Relaxed structures: Na2H2ClF3

Biaxial strain was applied to Na2H2ClF3 in the (001) plane. Positive strain is tensile. Indices refer to the conventional cell of the ordered crystal (Pm). The atoms and the rest of the lattice relaxed, so that the only stress is the imposed one.

Na2H2ClF3 (Pm), relaxed in HSE06:
{"group": "Pm", "cell": {"a": 4.924, "b": 3.647, "c": 6.69, "beta": 90.25}, "sites": [["Cl", "1a", 0.7908, 0, 0.3727], ["F", "1a", 0.2091, 0, 0.6439], ["F", "1b", 0.2795, 0.5, 0.0263], ["F", "1b", 0.7017, 0.5, 0.8825], ["H", "1a", 0.056, 0, 0.5432], ["H", "1b", 0.4769, 0.5, 0.9697], ["Na", "1a", 0.9817, 0, 0.9825], ["Na", "1b", 0.5043, 0.5, 0.5793]]}

Na2H2ClF3 (Pm), +1.5% biaxial strain in the (001) plane, relaxed in HSE06:
{"group": "Pm", "cell": {"a": 4.999, "b": 3.701, "c": 6.624, "beta": 90.26}, "sites": [["Cl", "1a", 0.2087, 0, 0.3761], ["F", "1a", 0.7883, 0, 0.6411], ["F", "1b", 0.2996, 0.5, 0.8862], ["F", "1b", 0.7229, 0.5, 0.0221], ["H", "1a", 0.9406, 0, 0.5423], ["H", "1b", 0.5251, 0.5, 0.97], ["Na", "1a", 0.02, 0, 0.9817], ["Na", "1b", 0.4948, 0.5, 0.5806]]}

Na2H2ClF3 (Pm), +1.5% biaxial strain in the (001) plane, relaxed in PBEsol:
{"group": "Pm", "cell": {"a": 4.966, "b": 3.681, "c": 6.45, "beta": 91.1}, "sites": [["Cl", "1a", 0.7812, 0, 0.3708], ["F", "1a", 0.2084, 0, 0.6413], ["F", "1b", 0.2867, 0.5, 0.0356], ["F", "1b", 0.7047, 0.5, 0.8866], ["H", "1a", 0.0436, 0, 0.5357], ["H", "1b", 0.4899, 0.5, 0.9753], ["Na", "1a", 0.9967, 0, 0.98], ["Na", "1b", 0.4888, 0.5, 0.5746]]}

Na2H2ClF3 (Pm), +1.5% biaxial strain in the (001) plane, relaxed in r2SCAN:
{"group": "Pm", "cell": {"a": 4.897, "b": 3.668, "c": 6.374, "beta": 92.31}, "sites": [["Cl", "1a", 0.778, 0, 0.3655], ["F", "1a", 0.2103, 0, 0.6482], ["F", "1b", 0.2917, 0.5, 0.0403], ["F", "1b", 0.7064, 0.5, 0.8816], ["H", "1a", 0.0467, 0, 0.5418], ["H", "1b", 0.488, 0.5, 0.9772], ["Na", "1a", 0.9936, 0, 0.978], ["Na", "1b", 0.4852, 0.5, 0.5674]]}

Na2H2ClF3 (Pm), +3% biaxial strain in the (001) plane, relaxed in HSE06:
{"group": "Pm", "cell": {"a": 5.072, "b": 3.755, "c": 6.568, "beta": 90.92}, "sites": [["Cl", "1a", 0.2068, 0, 0.3801], ["F", "1a", 0.7855, 0, 0.6381], ["F", "1b", 0.3015, 0.5, 0.89], ["F", "1b", 0.726, 0.5, 0.0173], ["H", "1a", 0.9368, 0, 0.5413], ["H", "1b", 0.5276, 0.5, 0.9699], ["Na", "1a", 0.0226, 0, 0.9808], ["Na", "1b", 0.4931, 0.5, 0.5824]]}

Na2H2ClF3 (Pm), +3% biaxial strain in the (001) plane, relaxed in PBEsol:
{"group": "Pm", "cell": {"a": 5.038, "b": 3.736, "c": 6.385, "beta": 90.6}, "sites": [["Cl", "1a", 0.7817, 0, 0.3748], ["F", "1a", 0.2106, 0, 0.6381], ["F", "1b", 0.2843, 0.5, 0.0309], ["F", "1b", 0.7036, 0.5, 0.8902], ["H", "1a", 0.0463, 0, 0.5348], ["H", "1b", 0.4888, 0.5, 0.9753], ["Na", "1a", 0.9959, 0, 0.9797], ["Na", "1b", 0.489, 0.5, 0.5762]]}

Na2H2ClF3 (Pm), +3% biaxial strain in the (001) plane, relaxed in r2SCAN:
{"group": "Pm", "cell": {"a": 4.968, "b": 3.723, "c": 6.296, "beta": 92.16}, "sites": [["Cl", "1a", 0.7772, 0, 0.3685], ["F", "1a", 0.2131, 0, 0.645], ["F", "1b", 0.2904, 0.5, 0.0382], ["F", "1b", 0.705, 0.5, 0.885], ["H", "1a", 0.0495, 0, 0.5403], ["H", "1b", 0.487, 0.5, 0.9782], ["Na", "1a", 0.9923, 0, 0.9771], ["Na", "1b", 0.4855, 0.5, 0.5676]]}

Na2H2ClF3 (Pm), +4.5% biaxial strain in the (001) plane, relaxed in HSE06:
{"group": "Pm", "cell": {"a": 5.146, "b": 3.81, "c": 6.514, "beta": 91.78}, "sites": [["Cl", "1a", 0.2043, 0, 0.3846], ["F", "1a", 0.7829, 0, 0.6352], ["F", "1b", 0.3039, 0.5, 0.8941], ["F", "1b", 0.729, 0.5, 0.0117], ["H", "1a", 0.9328, 0, 0.5404], ["H", "1b", 0.5302, 0.5, 0.9696], ["Na", "1a", 0.0254, 0, 0.98], ["Na", "1b", 0.4915, 0.5, 0.5844]]}

Na2H2ClF3 (Pm), +4.5% biaxial strain in the (001) plane, relaxed in PBEsol:
{"group": "Pm", "cell": {"a": 5.112, "b": 3.79, "c": 6.356, "beta": 90.9}, "sites": [["Cl", "1a", 0.2151, 0, 0.382], ["F", "1a", 0.7882, 0, 0.6341], ["F", "1b", 0.2958, 0.5, 0.8953], ["F", "1b", 0.7211, 0.5, 0.0187], ["H", "1a", 0.9501, 0, 0.5346], ["H", "1b", 0.513, 0.5, 0.9729], ["Na", "1a", 0.007, 0, 0.9791], ["Na", "1b", 0.5096, 0.5, 0.5833]]}

Na2H2ClF3 (Pm), +4.5% biaxial strain in the (001) plane, relaxed in r2SCAN:
{"group": "Pm", "cell": {"a": 5.039, "b": 3.777, "c": 6.192, "beta": 92.28}, "sites": [["Cl", "1a", 0.7767, 0, 0.3712], ["F", "1a", 0.2172, 0, 0.6419], ["F", "1b", 0.2906, 0.5, 0.0396], ["F", "1b", 0.702, 0.5, 0.8881], ["H", "1a", 0.0531, 0, 0.5386], ["H", "1b", 0.4858, 0.5, 0.9805], ["Na", "1a", 0.99, 0, 0.9756], ["Na", "1b", 0.4848, 0.5, 0.5645]]}

Na2H2ClF3 (Pm), +4.5% biaxial strain in the (001) plane, other dimensions held, relaxed in HSE06:
{"group": "Pm", "cell": {"a": 5.146, "b": 3.81, "c": 6.694, "beta": 90.3}, "sites": [["Cl", "1a", 0.7979, 0, 0.3851], ["F", "1a", 0.2283, 0, 0.6337], ["F", "1b", 0.2654, 0.5, 0.0101], ["F", "1b", 0.6867, 0.5, 0.8944], ["H", "1a", 0.0757, 0, 0.5411], ["H", "1b", 0.4604, 0.5, 0.967], ["Na", "1a", 0.9677, 0, 0.9858], ["Na", "1b", 0.5179, 0.5, 0.5829]]}

Na2H2ClF3 (Pm), +4.5% biaxial strain in the (001) plane, other dimensions held, relaxed in PBEsol:
{"group": "Pm", "cell": {"a": 5.112, "b": 3.79, "c": 6.525, "beta": 91.54}, "sites": [["Cl", "1a", 0.7859, 0, 0.3805], ["F", "1a", 0.2189, 0, 0.636], ["F", "1b", 0.2771, 0.5, 0.0206], ["F", "1b", 0.6946, 0.5, 0.8943], ["H", "1a", 0.0552, 0, 0.5366], ["H", "1b", 0.4798, 0.5, 0.9711], ["Na", "1a", 0.9907, 0, 0.9822], ["Na", "1b", 0.4979, 0.5, 0.5786]]}

Na2H2ClF3 (Pm), +4.5% biaxial strain in the (001) plane, other dimensions held, relaxed in r2SCAN:
{"group": "Pm", "cell": {"a": 5.042, "b": 3.777, "c": 6.457, "beta": 92.51}, "sites": [["Cl", "1a", 0.7806, 0, 0.3745], ["F", "1a", 0.2175, 0, 0.6436], ["F", "1b", 0.2837, 0.5, 0.0246], ["F", "1b", 0.7005, 0.5, 0.8891], ["H", "1a", 0.0566, 0, 0.5425], ["H", "1b", 0.4797, 0.5, 0.9729], ["Na", "1a", 0.9862, 0, 0.979], ["Na", "1b", 0.4952, 0.5, 0.5738]]}
